Relaxed structures: K2SCl4IBr

In K2SCl4IBr, every K atom was replaced by Na, Rb or Cs. Each began in the structure of K2SCl4IBr, and the atoms and the lattice relaxed within its symmetry.

K2SCl4IBr (I4), relaxed in r2SCAN+D3(BJ)-ATM+SOC (our DFT code):
{"group": "I4", "cell": {"a": 7.082, "c": 10.246}, "sites": [["Br", "2a", 0, 0, 0.7485], ["Cl", "8c", 0.1856, 0.2721, 0.9992], ["I", "2a", 0, 0, 0.2599], ["K", "4b", 0, 0.5, 0.2476], ["S", "2a", 0, 0, 0.9996]]}

Na2SCl4IBr (I4), unstable to distortion according to a learned potential, relaxed in PBEsol (our DFT code):
{"group": "I4", "cell": {"a": 7.687, "c": 8.514}, "sites": [["Br", "2a", 0, 0, 0.6423], ["Cl", "8c", 0.0869, 0.2887, 0.0031], ["I", "2a", 0, 0, 0.3337], ["Na", "4b", 0, 0.5, 0.2521], ["S", "2a", 0, 0, 0.0076]]}

Na2SCl4IBr (I4), unstable to distortion according to a learned potential, relaxed in r2SCAN+D3(BJ)-ATM+SOC (our DFT code):
{"group": "I4", "cell": {"a": 7.697, "c": 8.625}, "sites": [["Br", "2a", 0, 0, 0.6395], ["Cl", "8c", 0.0775, 0.2925, 0.0032], ["I", "2a", 0, 0, 0.3354], ["Na", "4b", 0, 0.5, 0.2523], ["S", "2a", 0, 0, 0.0077]]}

Na2SCl4IBr (I4), unstable to distortion according to a learned potential, relaxed in PBEsol+D3 (SIESTA):
{"group": "I4", "cell": {"a": 7.501, "c": 8.361}, "sites": [["Br", "2a", 0, 0, 0.6578], ["Cl", "8c", 0.1201, 0.2856, 0.0011], ["I", "2a", 0, 0, 0.3345], ["Na", "4b", 0, 0.5, 0.2487], ["S", "2a", 0, 0, 0.006]]}

Rb2SCl4IBr (I4mm), relaxed in PBEsol (our DFT code):
{"group": "I4mm", "cell": {"a": 7.374, "c": 9.702}, "sites": [["Br", "2a", 0, 0, 0.7399], ["Cl", "8c", 0.2224, 0.2224, 0.9985], ["I", "2a", 0, 0, 0.2738], ["Rb", "4b", 0, 0.5, 0.2462], ["S", "2a", 0, 0, 0.9998]]}

Rb2SCl4IBr (I4mm), relaxed in r2SCAN+D3(BJ)-ATM+SOC (our DFT code):
{"group": "I4mm", "cell": {"a": 7.389, "c": 9.819}, "sites": [["Br", "2a", 0, 0, 0.7385], ["Cl", "8c", 0.2235, 0.2235, 0.9991], ["I", "2a", 0, 0, 0.2721], ["Rb", "4b", 0, 0.5, 0.2465], ["S", "2a", 0, 0, 0]]}

Rb2SCl4IBr (I4mm), relaxed in PBEsol+D3 (SIESTA):
{"group": "I4mm", "cell": {"a": 7.432, "c": 9.217}, "sites": [["Br", "2a", 0, 0, 0.7238], ["Cl", "8c", 0.2224, 0.2224, 0.9984], ["I", "2a", 0, 0, 0.2901], ["Rb", "4b", 0, 0.5, 0.2465], ["S", "2a", 0, 0, 0.9995]]}

Cs2SCl4IBr (I4mm), relaxed in PBEsol (our DFT code):
{"group": "I4mm", "cell": {"a": 7.638, "c": 9.658}, "sites": [["Br", "2a", 0, 0, 0.7387], ["Cl", "8c", 0.215, 0.215, 0.9979], ["Cs", "4b", 0, 0.5, 0.2465], ["I", "2a", 0, 0, 0.2771], ["S", "2a", 0, 0, 0.9995]]}

Cs2SCl4IBr (I4mm), relaxed in r2SCAN+D3(BJ)-ATM+SOC (our DFT code):
{"group": "I4mm", "cell": {"a": 7.74, "c": 9.614}, "sites": [["Br", "2a", 0, 0, 0.7322], ["Cl", "8c", 0.2139, 0.2139, 0.9983], ["Cs", "4b", 0, 0.5, 0.2467], ["I", "2a", 0, 0, 0.2812], ["S", "2a", 0, 0, 0.9999]]}

Rb2SCl4IBr (I4), held on the lattice of K2SCl4IBr, relaxed in r2SCAN (our DFT code):
{"group": "I4", "cell": {"a": 7.166, "c": 10.33}, "sites": [["Br", "2a", 0, 0, 0.7518], ["Cl", "8c", 0.2301, 0.2303, 0.9993], ["I", "2a", 0, 0, 0.2584], ["Rb", "4b", 0, 0.5, 0.2463], ["S", "2a", 0, 0, 0.0001]]}

Rb2SCl4IBr (I4), held on the lattice of K2SCl4IBr, relaxed in PBEsol (our DFT code):
{"group": "I4", "cell": {"a": 7.114, "c": 10.071}, "sites": [["Br", "2a", 0, 0, 0.7491], ["Cl", "8c", 0.2297, 0.2302, 0.9991], ["I", "2a", 0, 0, 0.2631], ["Rb", "4b", 0, 0.5, 0.2457], ["S", "2a", 0, 0, 0]]}

Rb2SCl4IBr (I4), held on the lattice of K2SCl4IBr, relaxed in r2SCAN+D3(BJ)-ATM+SOC (our DFT code):
{"group": "I4", "cell": {"a": 7.082, "c": 10.245}, "sites": [["Br", "2a", 0, 0, 0.7491], ["Cl", "8c", 0.2324, 0.2326, 0.9995], ["I", "2a", 0, 0, 0.2601], ["Rb", "4b", 0, 0.5, 0.2463], ["S", "2a", 0, 0, 0.0002]]}

Rb2SCl4IBr (started in I4), held on the lattice of K2SCl4IBr, relaxed in PBEsol+D3 (SIESTA):
{"group": "I4mm", "cell": {"a": 7.075, "c": 9.76}, "sites": [["Br", "2a", 0, 0, 0.739], ["Cl", "8c", 0.2328, 0.2328, 0.999], ["I", "2a", 0, 0, 0.2713], ["Rb", "4b", 0, 0.5, 0.2472], ["S", "2a", 0, 0, 0.9992]]}
